Relaxed surfaces of MgTiO3 (Ibca)

Miller indices refer to the conventional cell with roughly a = 9.4 Å, b = 9.4 Å, c = 9.4 Å. A slab's termination, or an adsorbate's site, needn't be the most stable one. Unless it was free, the lattice is the bulk crystal's, which may come from another functional.

A (111) slab (32 Mg, 96 O and 32 Ti atoms), relaxed in r2SCAN:
160
Lattice="13.2 0 0 -6.5799 11.5445 0 0 0 24.883" pbc="T T F"
O -5.095 10.624 7.312
O 0.025 2.171 7.417
O 4.912 10.67 7.411
O 3.354 2.011 7.592
O 6.348 8.077 7.661
O 6.422 2.342 7.798
O 9.986 2.401 7.828
O 8.253 4.756 7.773
O 5.026 4.952 7.775
O -1.727 10.809 7.784
O -1.789 4.715 7.895
O 3.527 7.922 7.857
Mg -0.08 0.185 8.106
Mg 6.702 6.082 8.134
Mg 3.084 0.008 8.249
Ti 8.226 2.997 8.209
Ti 4.696 3.211 8.212
O -1.782 7.418 8.192
Mg -3.309 5.938 8.308
Ti 4.883 9.144 8.338
Ti 7.843 9.165 8.307
Mg 6.467 0.244 8.383
Mg 10.117 0.357 8.356
Ti 1.613 2.686 8.354
Mg 3.344 5.976 8.435
Ti -1.406 3.056 8.456
Mg -0.331 5.886 8.604
O 0.355 9.583 8.6
Ti -1.722 9.172 8.654
O 1.446 6.765 8.824
Ti 1.927 8.66 8.801
O 2.9 4.042 8.921
O 8.376 7.225 9.021
O 8.289 0.869 9.06
O 0.365 3.909 9.127
O -3.567 9.516 9.104
O 3.137 10.069 9.13
O 6.622 9.991 9.341
O 11.717 1.043 9.365
O 1.547 1.159 9.362
O 8.134 3.261 10.027
O 5.037 2.984 10.07
O 6.405 5.925 10.14
O 6.173 0.288 10.393
O -1.806 3.308 10.391
O -3.101 5.808 10.376
O 3.456 6.246 10.501
O 4.8 8.505 10.461
O 3.62 0.207 10.588
O -0.314 6.166 10.645
O -1.47 8.879 10.568
O 1.725 8.544 10.679
Ti 8.224 6.77 10.807
Ti 7.993 1.292 10.854
Mg 3.451 4.163 10.912
Mg 6.548 4.064 11.035
Ti 1.61 6.61 10.962
Mg 0.197 9.96 10.976
Mg -0.059 4.034 11.087
Ti -1.936 7.065 11.098
Mg -3.337 9.833 11.128
Mg 3.312 9.83 11.116
Ti 11.565 1.447 11.158
Mg 9.71 3.938 11.169
Ti 5.176 6.881 11.237
Ti 1.874 0.959 11.322
Ti 4.894 1.39 11.259
Mg 6.332 9.748 11.278
O 0.209 1.978 11.498
O 4.81 11.11 11.535
O 9.651 1.851 11.649
O -5.116 10.687 11.586
O 3.14 2.365 11.744
O -3.67 7.893 11.679
O 1.712 4.786 11.764
O 6.967 7.793 11.758
O 1.731 11.121 11.751
O 6.715 2.225 11.947
O 8.136 5.127 11.983
O 5.031 4.9 12.13
O 1.509 7.094 12.753
O -1.596 6.868 12.9
O -0.176 9.77 12.936
O 4.809 0.874 13.132
O -0.428 4.202 13.125
O 4.828 7.208 13.119
O 3.4 9.629 13.139
O 10.209 4.102 13.204
O -3.112 10.143 13.234
O 1.73 0.885 13.348
O 11.656 1.307 13.297
O 6.331 10.017 13.385
Mg 0.207 2.247 13.605
Ti 1.363 5.114 13.646
Ti 1.646 10.604 13.624
Ti 4.666 11.036 13.561
Mg -3.17 8.057 13.714
Ti -5.025 10.547 13.725
Mg 3.228 2.165 13.767
Mg 9.877 2.161 13.755
Ti 8.476 4.929 13.785
Mg -0.008 7.93 13.848
Mg 6.599 7.96 13.796
Mg 6.343 2.034 13.907
Ti 4.93 5.385 13.921
Mg 3.088 7.831 13.971
Ti -1.453 10.702 14.029
Ti -1.685 5.224 14.076
O 4.815 3.451 14.204
O 6.853 5.829 14.238
O 9.499 0.243 14.295
O 8.01 3.116 14.315
O 1.74 3.49 14.422
O 3.084 5.749 14.382
O 6.947 0.162 14.49
O 9.64 6.186 14.507
O -4.854 8.686 14.492
O 0.135 6.07 14.743
O 1.502 9.01 14.813
O -1.595 8.734 14.857
O -0.082 2.004 15.542
O 4.993 10.836 15.521
O -5.178 10.951 15.518
O 3.402 1.925 15.753
O 10.106 2.479 15.779
O 6.175 8.086 15.756
O -1.749 11.125 15.823
O -1.836 4.77 15.862
O 3.639 7.953 15.962
Ti 4.613 3.334 16.082
O 5.094 5.23 16.059
Ti 8.262 2.823 16.229
O 6.185 2.411 16.283
Mg 6.87 6.108 16.279
Mg 3.196 6.019 16.448
Ti 7.946 8.938 16.427
Mg 3.002 0.093 16.527
Mg 6.652 0.206 16.5
Ti 1.657 2.85 16.545
Ti 4.926 9.309 16.53
Mg 10.035 0.442 16.634
Ti -1.303 2.829 16.576
Mg -3.351 6.056 16.575
O 8.322 4.576 16.691
Mg -0.163 5.913 16.749
Ti 1.844 8.784 16.671
Ti -1.687 8.998 16.674
Mg -0.001 0.265 16.777
O 3.013 4.072 17.026
O 8.329 7.279 16.988
O 8.266 1.185 17.099
O 1.514 7.042 17.108
O -1.713 7.239 17.11
O -3.446 9.593 17.055
O 0.117 9.652 17.085
O 0.192 3.917 17.222
O 3.186 9.984 17.291
O 1.627 1.324 17.472
O 6.515 9.823 17.466
O 11.635 1.37 17.571
